Relaxed structures from a DFT study of ZrCp(NMe2)3 adsorbed on bare C54-TiSi2(001)

They can include metastable forms and reference structures, such as a clean host or a free molecule. Learned potentials proposed many of the starting structures, and made any amorphous part.

The free adsorbate (11 C, 23 H, 3 N and 1 Zr atoms), relaxed in optB88-vdW:
38
pbc="F F F"
Zr -0.2 0.167 0.109
C -1.005 2.578 0.658
C -1.007 1.882 1.897
C -1.996 0.87 1.832
C -2.598 0.93 0.55
C -1.989 1.991 -0.174
H -0.358 3.405 0.392
H -0.368 2.086 2.749
H -2.237 0.166 2.619
H -3.39 0.287 0.182
H -2.234 2.291 -1.186
C 2.712 0.269 -0.66
N 1.739 0.899 0.232
C 2.374 1.963 0.99
H 3.149 1.001 -1.364
H 3.549 -0.174 -0.089
H 2.244 -0.53 -1.248
H 2.801 2.736 0.324
H 3.207 1.574 1.603
H 1.663 2.449 1.663
C -0.739 -1.695 -2.423
N -0.391 -0.395 -1.881
C -0.308 0.615 -2.923
H -1.724 -1.685 -2.929
H 0.002 -2.028 -3.175
H -0.77 -2.446 -1.627
H 0.442 0.342 -3.688
H -1.272 0.76 -3.448
H -0.005 1.586 -2.505
C 1.043 -2.287 1.643
N -0.135 -1.679 1.044
C -1.326 -2.471 1.302
H 1.222 -3.3 1.236
H 0.935 -2.393 2.739
H 1.932 -1.678 1.449
H -1.227 -3.491 0.888
H -1.527 -2.577 2.385
H -2.211 -2.016 0.838

A slab (11 C, 23 H, 3 N, 64 Si, 32 Ti and 1 Zr atoms), relaxed in rev-vdW-DF2 with the first 48 atoms held:
134
Lattice="12.6175 0 0 -1.7729 12.5619 0 0 0 30.168" pbc="T T F"
Si 4.99 0.255 5.028
Ti 2.255 0.785 5.028
Si 12.138 1.314 5.028
Si 9.5 1.826 5.028
Ti 6.765 2.355 5.028
Si 4.03 2.885 5.028
Si 1.392 3.396 5.028
Ti 11.275 3.926 5.028
Si 8.541 4.455 5.028
Si 5.902 4.967 5.028
Ti 3.168 5.496 5.028
Si 0.432 6.026 5.028
Si 10.412 6.536 5.028
Ti 7.678 7.066 5.028
Si 4.942 7.595 5.028
Si 2.305 8.107 5.028
Ti -0.43 8.636 5.028
Si 9.453 9.166 5.028
Si 6.814 9.677 5.028
Ti 4.08 10.207 5.028
Si 1.344 10.736 5.028
Si -1.293 11.247 5.028
Ti 8.59 11.777 5.028
Si 5.855 12.306 5.028
Ti 0 0 7.167
Si 9.883 0.53 7.167
Si 7.244 1.041 7.167
Ti 4.51 1.571 7.167
Si 1.775 2.1 7.167
Si 11.755 2.611 7.167
Ti 9.02 3.141 7.167
Si 6.285 3.67 7.167
Si 3.647 4.181 7.167
Ti 0.912 4.71 7.167
Si 10.795 5.24 7.167
Si 8.157 5.751 7.167
Ti 5.422 6.281 7.167
Si 2.688 6.811 7.167
Si 0.049 7.322 7.167
Ti 9.932 7.852 7.167
Si 7.197 8.381 7.167
Si 4.559 8.892 7.167
Ti 1.825 9.421 7.167
Si -0.91 9.951 7.167
Si 9.069 10.462 7.167
Ti 6.334 10.992 7.167
Si 3.6 11.521 7.167
Si 0.961 12.032 7.167
Ti 6.317 0.007 9.308
Si 3.561 0.552 9.303
Si 8.102 2.085 9.302
Si 5.438 2.569 9.333
Si 9.936 4.191 9.306
Si 4.511 5.214 9.278
Ti 11.724 6.272 9.339
Si 8.993 6.859 9.318
Si 6.331 7.342 9.304
Si 10.874 8.854 9.324
Ti 8.116 9.42 9.301
Si 5.387 9.99 9.325
Si 2.729 10.495 9.302
Ti 0.023 10.991 9.295
Si 9.952 11.467 9.278
Si 7.272 11.991 9.329
Si 0.912 1.055 9.392
Ti 10.806 1.573 9.386
Ti 2.702 3.156 9.353
Si -0.016 3.683 9.429
Ti 7.219 4.715 9.389
Si 1.818 5.752 9.414
Ti 3.625 7.865 9.365
Si 0.907 8.368 9.351
Si 4.144 6.353 11.348
Si 11.272 0.009 11.354
Ti 8.59 0.742 11.417
Si 3.23 1.766 11.401
Si 10.259 3.082 11.448
Ti 5.024 3.921 11.433
Ti 9.364 5.518 11.404
Si 11.216 7.6 11.445
Ti 5.828 8.674 11.421
Si 3.119 9.367 11.414
Si 0.501 9.68 11.418
Ti 2.245 11.815 11.448
Si 5.841 1.27 11.509
Si 7.701 3.194 11.456
Si 6.699 6.222 11.463
Si 8.574 8.158 11.494
Ti 10.42 10.17 11.453
Si 7.672 10.641 11.522
Si 4.982 11.31 11.497
Si -0.474 12.256 11.469
Si 2.191 4.449 11.572
Si -0.463 5.052 11.61
Ti 1.393 7.099 11.649
Ti 0.458 2.31 11.74
H 4.098 4.62 13.381
N 0.469 1.76 13.67
H 10.987 1.42 13.776
N 1.669 7.162 13.81
H 3.724 6.548 13.901
H 2.545 1.83 14.087
Zr 0.909 4.976 14.061
H 10.417 6.079 14.128
H -0.109 8.316 14.119
H 3.452 8.293 14.118
H 1.404 9.259 14.075
H 12.005 0.009 14.163
H 1.782 0.223 14.292
C 11.923 1.114 14.266
H 4.37 3.053 14.266
H 10.798 3.42 14.337
C 3.044 7.284 14.342
C 1.636 1.32 14.423
C 4.059 4.117 14.373
C 0.95 8.307 14.409
C 11.098 5.574 14.812
C 11.301 4.175 14.931
N 2.731 4.249 14.958
H 4.832 4.611 14.999
H 11.836 1.331 15.347
H 3.053 7.149 15.441
H 1.509 1.505 15.507
H 1.029 8.28 15.512
C -0.708 6.213 15.776
C -0.373 3.959 15.97
H -0.68 7.277 15.973
H -0.01 2.994 16.312
C 2.9 3.811 16.344
H 3.392 2.817 16.388
C 0.009 5.224 16.486
H 1.953 3.728 16.881
H 3.554 4.508 16.907
H 0.708 5.414 17.296

A slab (11 C, 23 H, 3 N, 64 Si, 32 Ti and 1 Zr atoms), relaxed in vdW-DF2 with the first 48 atoms held:
134
Lattice="12.8861 0 0 -1.8106 12.8293 0 0 0 30.81" pbc="T T F"
Si 5.096 0.261 5.135
Ti 2.303 0.802 5.135
Si 12.396 1.342 5.135
Si 9.702 1.865 5.135
Ti 6.909 2.405 5.135
Si 4.116 2.946 5.135
Si 1.421 3.468 5.135
Ti 11.515 4.009 5.135
Si 8.722 4.55 5.135
Si 6.028 5.072 5.135
Ti 3.235 5.613 5.135
Si 0.442 6.154 5.135
Si 10.634 6.676 5.135
Ti 7.841 7.217 5.135
Si 5.048 7.757 5.135
Si 2.354 8.28 5.135
Ti -0.44 8.82 5.135
Si 9.654 9.361 5.135
Si 6.959 9.883 5.135
Ti 4.166 10.424 5.135
Si 1.373 10.964 5.135
Si -1.321 11.486 5.135
Ti 8.773 12.027 5.135
Si 5.979 12.568 5.135
Ti 0 0 7.319
Si 10.093 0.541 7.319
Si 7.399 1.063 7.319
Ti 4.606 1.604 7.319
Si 1.813 2.144 7.319
Si 12.005 2.666 7.319
Ti 9.212 3.207 7.319
Si 6.419 3.749 7.319
Si 3.725 4.27 7.319
Ti 0.931 4.811 7.319
Si 11.025 5.352 7.319
Si 8.331 5.873 7.319
Ti 5.538 6.415 7.319
Si 2.745 6.956 7.319
Si 0.05 7.478 7.319
Ti 10.144 8.019 7.319
Si 7.35 8.559 7.319
Si 4.656 9.081 7.319
Ti 1.864 9.622 7.319
Si -0.929 10.163 7.319
Si 9.262 10.685 7.319
Ti 6.469 11.226 7.319
Si 3.677 11.766 7.319
Si 0.982 12.288 7.319
Si 3.618 0.573 9.447
Si 4.58 5.376 9.444
Ti 11.03 1.609 9.53
Si 8.204 2.204 9.489
Si 5.567 2.608 9.497
Ti 2.748 3.252 9.543
Si 10.161 4.241 9.454
Ti 7.367 4.808 9.527
Ti 11.973 6.4 9.507
Si 9.165 7.007 9.487
Si 6.531 7.415 9.493
Ti 3.713 8.023 9.508
Si 11.109 9.035 9.465
Si 5.658 10.125 9.497
Si 2.698 10.733 9.482
Ti 0.018 11.211 9.468
Si 10.231 11.7 9.476
Si 7.281 12.321 9.495
Si 0.033 3.768 9.622
Si 1.806 5.9 9.612
Si 0.989 8.602 9.6
Ti 8.306 9.617 9.612
Ti 4.624 12.828 9.617
Si 0.825 0.948 9.813
Si 4.154 10.324 11.4
Si 8.79 12.107 11.391
Ti 4.992 4.011 11.529
Ti 9.689 5.604 11.525
Ti 8.651 0.896 11.608
Si 3.134 1.684 11.55
Si 10.602 3.107 11.6
Si 4.113 6.526 11.559
Si 11.575 7.87 11.581
Ti 6.098 8.716 11.614
Ti 10.674 10.328 11.627
Ti 2.28 12.113 11.632
Si 8.063 3.439 11.689
Si 6.634 6.154 11.698
Si 0.708 9.969 11.666
Si 5.635 1.523 11.799
Si 2.232 4.724 11.804
Si -0.488 5.067 11.784
Si 9.103 8.094 11.796
Ti 1.326 7.262 11.875
Si -0.438 12.228 11.893
Ti 0.561 2.494 11.993
Si 8.123 10.069 12.581
Si 4.818 12.378 12.587
H 11.245 1.295 13.804
H 3.765 3.861 13.751
N 0.442 1.749 13.865
H 10.175 5.743 14.128
N 1.511 7.406 14.091
H 3.565 6.767 14.225
Zr 0.724 5.207 14.316
H 3.333 8.525 14.293
C 12.13 1.067 14.397
H 2.504 1.839 14.388
H -0.254 8.597 14.371
H 10.463 12.806 14.374
H 1.262 9.485 14.537
C 2.919 7.555 14.6
C 0.764 8.532 14.745
H 1.696 0.325 14.822
C 1.574 1.417 14.756
H 11.003 3.277 14.794
C 3.817 4.069 14.823
C 10.927 5.496 14.865
H 4.604 4.821 14.995
C 11.351 4.192 15.237
H 4.147 3.143 15.318
N 2.51 4.522 15.332
H 11.941 1.353 15.441
C 11.564 6.428 15.716
H 2.935 7.514 15.698
H 11.406 7.492 15.707
H 1.399 1.798 15.771
H 0.739 8.395 15.834
C 12.248 4.319 16.335
C -0.501 5.709 16.625
C 2.67 4.578 16.806
H -0.167 3.505 16.863
H 3.502 5.245 17.082
H 2.909 3.583 17.213
H 1.78 4.942 17.306
H 0.076 6.148 17.424

A slab (11 C, 23 H, 3 N, 64 Si, 32 Ti and 1 Zr atoms), relaxed in optB88-vdW with the first 48 atoms held:
134
Lattice="12.6778 0 0 -1.7814 12.6219 0 0 0 30.312" pbc="T T F"
Si 5.014 0.257 5.052
Ti 2.265 0.789 5.052
Si 12.195 1.321 5.052
Si 9.545 1.835 5.052
Ti 6.797 2.366 5.052
Si 4.05 2.899 5.052
Si 1.398 3.412 5.052
Ti 11.329 3.945 5.052
Si 8.581 4.476 5.052
Si 5.93 4.99 5.052
Ti 3.183 5.522 5.052
Si 0.434 6.054 5.052
Si 10.462 6.568 5.052
Ti 7.714 7.1 5.052
Si 4.966 7.632 5.052
Si 2.316 8.146 5.052
Ti -0.433 8.677 5.052
Si 9.498 9.21 5.052
Si 6.847 9.723 5.052
Ti 4.099 10.256 5.052
Si 1.351 10.787 5.052
Si -1.299 11.3 5.052
Ti 8.631 11.833 5.052
Si 5.883 12.365 5.052
Ti 0 0 7.201
Si 9.93 0.532 7.201
Si 7.279 1.046 7.201
Ti 4.532 1.578 7.201
Si 1.783 2.11 7.201
Si 11.811 2.623 7.201
Ti 9.063 3.156 7.201
Si 6.315 3.688 7.201
Si 3.665 4.201 7.201
Ti 0.916 4.733 7.201
Si 10.847 5.265 7.201
Si 8.196 5.779 7.201
Ti 5.448 6.311 7.201
Si 2.701 6.843 7.201
Si 0.049 7.357 7.201
Ti 9.98 7.889 7.201
Si 7.231 8.421 7.201
Si 4.581 8.934 7.201
Ti 1.834 9.466 7.201
Si -0.914 9.999 7.201
Si 9.113 10.512 7.201
Ti 6.364 11.045 7.201
Si 3.617 11.576 7.201
Si 0.966 12.089 7.201
Si 3.581 0.559 9.317
Si 5.46 2.595 9.345
Si 9.987 4.207 9.321
Ti 7.253 4.731 9.315
Si 4.524 5.25 9.308
Si 9.039 6.876 9.335
Si 10.94 8.889 9.337
Si 2.658 10.546 9.325
Ti 0.031 11.034 9.348
Si 10.092 11.532 9.32
Ti 10.837 1.592 9.408
Si 8.086 2.182 9.352
Ti 2.699 3.178 9.383
Si -0.012 3.697 9.445
Si 1.823 5.79 9.437
Ti -0.882 6.299 9.363
Si 6.417 7.285 9.35
Ti 3.669 7.883 9.384
Si 0.961 8.395 9.417
Si 5.574 9.942 9.365
Si 7.156 12.14 9.357
Si 0.863 1.065 9.471
Ti 8.179 9.486 9.459
Ti 4.551 12.607 9.459
Si 4.015 10.033 11.23
Si 8.712 12.018 11.204
Si 3.11 1.683 11.4
Si 10.353 3.085 11.431
Ti 4.933 3.925 11.442
Ti 9.506 5.545 11.415
Si 4.128 6.401 11.372
Si 11.405 7.729 11.436
Si 0.746 9.72 11.444
Ti 8.508 0.941 11.468
Si 7.719 3.523 11.542
Si 6.73 5.912 11.549
Ti 6.019 8.517 11.47
Ti 10.528 10.199 11.483
Ti 2.228 11.889 11.476
Si -0.631 12.322 11.502
Si 5.621 1.457 11.554
Si 2.204 4.547 11.582
Si -0.458 5.004 11.596
Si 8.916 8.023 11.551
Ti 1.339 7.078 11.701
Ti 0.529 2.407 11.768
Si 7.948 10.007 12.297
Si 4.797 12.078 12.277
H 11.075 1.322 13.529
H 4.032 4.615 13.452
N 0.476 1.756 13.651
H 3.642 6.596 13.929
N 1.578 7.183 13.854
H 3.36 8.347 14.043
H 10.315 12.587 14.032
C 11.958 1.06 14.124
Zr 0.85 4.988 14.092
H 10.351 5.998 14.098
H 2.517 1.843 14.199
H -0.211 8.312 14.185
H 1.284 9.267 14.174
H 1.768 0.225 14.312
H 10.807 3.348 14.309
C 2.973 7.355 14.336
H 4.308 3.087 14.377
C 1.602 1.311 14.465
C 3.989 4.146 14.452
C 0.841 8.308 14.482
C 11.044 5.51 14.779
C 11.279 4.118 14.904
N 2.651 4.279 15.024
H 4.749 4.663 15.067
H 11.749 1.283 15.184
H 3.01 7.286 15.437
H 1.405 1.463 15.539
H 0.912 8.247 15.581
C -0.862 6.171 15.761
C -0.475 3.925 15.963
H -0.866 7.231 15.958
H -0.102 2.97 16.312
C 2.801 3.842 16.417
H 3.287 2.85 16.467
C -0.138 5.2 16.488
H 1.849 3.766 16.939
H 3.448 4.538 16.982
H 0.531 5.407 17.315

A slab (64 Si and 32 Ti atoms), relaxed in vdW-DF2 with the first 48 atoms held:
96
Lattice="12.8861 0 0 -1.8106 12.8293 0 0 0 30.81" pbc="T T F"
Si 5.096 0.261 5.135
Ti 2.303 0.802 5.135
Si 12.396 1.342 5.135
Si 9.702 1.865 5.135
Ti 6.909 2.405 5.135
Si 4.116 2.946 5.135
Si 1.421 3.468 5.135
Ti 11.515 4.009 5.135
Si 8.722 4.55 5.135
Si 6.028 5.072 5.135
Ti 3.235 5.613 5.135
Si 0.442 6.154 5.135
Si 10.634 6.676 5.135
Ti 7.841 7.217 5.135
Si 5.048 7.757 5.135
Si 2.354 8.28 5.135
Ti -0.44 8.82 5.135
Si 9.654 9.361 5.135
Si 6.959 9.883 5.135
Ti 4.166 10.424 5.135
Si 1.373 10.964 5.135
Si -1.321 11.486 5.135
Ti 8.773 12.027 5.135
Si 5.979 12.568 5.135
Ti 0 0 7.319
Si 10.093 0.541 7.319
Si 7.399 1.063 7.319
Ti 4.606 1.604 7.319
Si 1.813 2.144 7.319
Si 12.005 2.666 7.319
Ti 9.212 3.207 7.319
Si 6.419 3.749 7.319
Si 3.725 4.27 7.319
Ti 0.931 4.811 7.319
Si 11.025 5.352 7.319
Si 8.331 5.873 7.319
Ti 5.538 6.415 7.319
Si 2.745 6.956 7.319
Si 0.05 7.478 7.319
Ti 10.144 8.019 7.319
Si 7.35 8.559 7.319
Si 4.656 9.081 7.319
Ti 1.864 9.622 7.319
Si -0.929 10.163 7.319
Si 9.262 10.685 7.319
Ti 6.469 11.226 7.319
Si 3.677 11.766 7.319
Si 0.982 12.288 7.319
Si 3.833 0.433 9.42
Si 2.869 10.61 9.393
Si 7.432 12.291 9.367
Ti 6.483 0.015 9.523
Si 0.908 1.054 9.489
Ti 11.08 1.621 9.538
Si 5.637 2.623 9.522
Si -0.012 3.794 9.501
Si 10.178 4.252 9.53
Si 4.594 5.377 9.524
Si 1.846 5.826 9.477
Si 6.445 7.485 9.493
Ti 3.672 8.005 9.513
Si 0.908 8.592 9.517
Ti 8.277 9.641 9.528
Si 5.464 10.228 9.539
Si 10.188 11.793 9.534
Si 8.279 2.078 9.594
Ti 2.831 3.133 9.585
Ti 7.386 4.78 9.593
Si 9.19 7.052 9.589
Si 11.011 9.143 9.553
Ti 0.111 11.222 9.554
Ti 11.969 6.478 9.65
Si 2.451 0.582 11.43
Ti 9.261 0.539 11.547
Ti 2.76 11.816 11.539
Ti 0.518 2.42 11.628
Ti 5.184 4.054 11.642
Si 2.321 4.707 11.638
Ti 9.437 5.54 11.626
Ti 1.282 7.119 11.626
Ti 5.687 8.803 11.557
Si 12.01 0.223 11.733
Si 5.023 1.485 11.693
Si 10.454 3.091 11.695
Si 6.741 6.385 11.671
Si 4.146 6.558 11.685
Si 1.28 9.714 11.662
Ti 10.074 10.466 11.675
Si 7.949 2.997 11.845
Si -0.316 4.853 11.768
Si -0.93 8.692 11.83
Si 5.401 11.494 11.778
Si 8.479 8.212 11.862
Si 7.591 10.423 12.207
Si 3.001 2.734 12.692
Si 11.576 6.63 12.855

A slab (64 Si and 32 Ti atoms), relaxed in optB88-vdW with the first 48 atoms held:
96
Lattice="12.6778 0 0 -1.7814 12.6219 0 0 0 30.312" pbc="T T F"
Si 5.014 0.257 5.052
Ti 2.265 0.789 5.052
Si 12.195 1.321 5.052
Si 9.545 1.835 5.052
Ti 6.797 2.366 5.052
Si 4.05 2.899 5.052
Si 1.398 3.412 5.052
Ti 11.329 3.945 5.052
Si 8.581 4.476 5.052
Si 5.93 4.99 5.052
Ti 3.183 5.522 5.052
Si 0.434 6.054 5.052
Si 10.462 6.568 5.052
Ti 7.714 7.1 5.052
Si 4.966 7.632 5.052
Si 2.316 8.146 5.052
Ti -0.433 8.677 5.052
Si 9.498 9.21 5.052
Si 6.847 9.723 5.052
Ti 4.099 10.256 5.052
Si 1.351 10.787 5.052
Si -1.299 11.3 5.052
Ti 8.631 11.833 5.052
Si 5.883 12.365 5.052
Ti 0 0 7.201
Si 9.93 0.532 7.201
Si 7.279 1.046 7.201
Ti 4.532 1.578 7.201
Si 1.783 2.11 7.201
Si 11.811 2.623 7.201
Ti 9.063 3.156 7.201
Si 6.315 3.688 7.201
Si 3.665 4.201 7.201
Ti 0.916 4.733 7.201
Si 10.847 5.265 7.201
Si 8.196 5.779 7.201
Ti 5.448 6.311 7.201
Si 2.701 6.843 7.201
Si 0.049 7.357 7.201
Ti 9.98 7.889 7.201
Si 7.231 8.421 7.201
Si 4.581 8.934 7.201
Ti 1.834 9.466 7.201
Si -0.914 9.999 7.201
Si 9.113 10.512 7.201
Ti 6.364 11.045 7.201
Si 3.617 11.576 7.201
Si 0.966 12.089 7.201
Si 3.71 0.491 9.329
Si 0.814 1.123 9.325
Si 8.158 2.088 9.336
Si 1.856 5.754 9.341
Ti 11.761 6.326 9.319
Si 6.34 7.399 9.347
Si 0.88 8.454 9.343
Ti 8.184 9.471 9.333
Si 2.761 10.502 9.336
Ti 4.574 12.614 9.335
Si 5.461 2.553 9.437
Si -0.051 3.776 9.379
Si 9.96 4.23 9.359
Ti 7.241 4.743 9.431
Si 4.518 5.239 9.372
Si 9.014 6.9 9.385
Ti 3.636 7.877 9.417
Si 10.904 8.905 9.39
Si 5.429 10.06 9.354
Ti 0.009 11.062 9.409
Si 9.988 11.551 9.398
Si 7.347 12.025 9.36
Ti 10.876 1.579 9.459
Ti 2.722 3.142 9.469
Si 2.165 0.604 11.237
Ti 8.794 0.77 11.426
Ti 1.38 7.135 11.431
Ti 5.751 8.753 11.446
Si 11.822 0.098 11.525
Ti 0.369 2.478 11.506
Si 7.737 3.145 11.494
Si 10.262 3.107 11.509
Ti 5.114 3.934 11.498
Si 2.021 4.667 11.549
Ti 9.427 5.574 11.473
Si 6.755 6.339 11.51
Si 4.184 6.389 11.523
Si 2.997 9.304 11.475
Si 0.474 9.616 11.48
Ti 10.346 10.121 11.533
Ti 2.462 11.805 11.477
Si -0.525 5.121 11.575
Si 11.351 7.505 11.561
Si 8.452 8.308 11.628
Si 7.679 10.732 11.553
Si 5.206 11.467 11.56
Si 6.034 1.153 11.68
Si 2.986 2.646 12.237
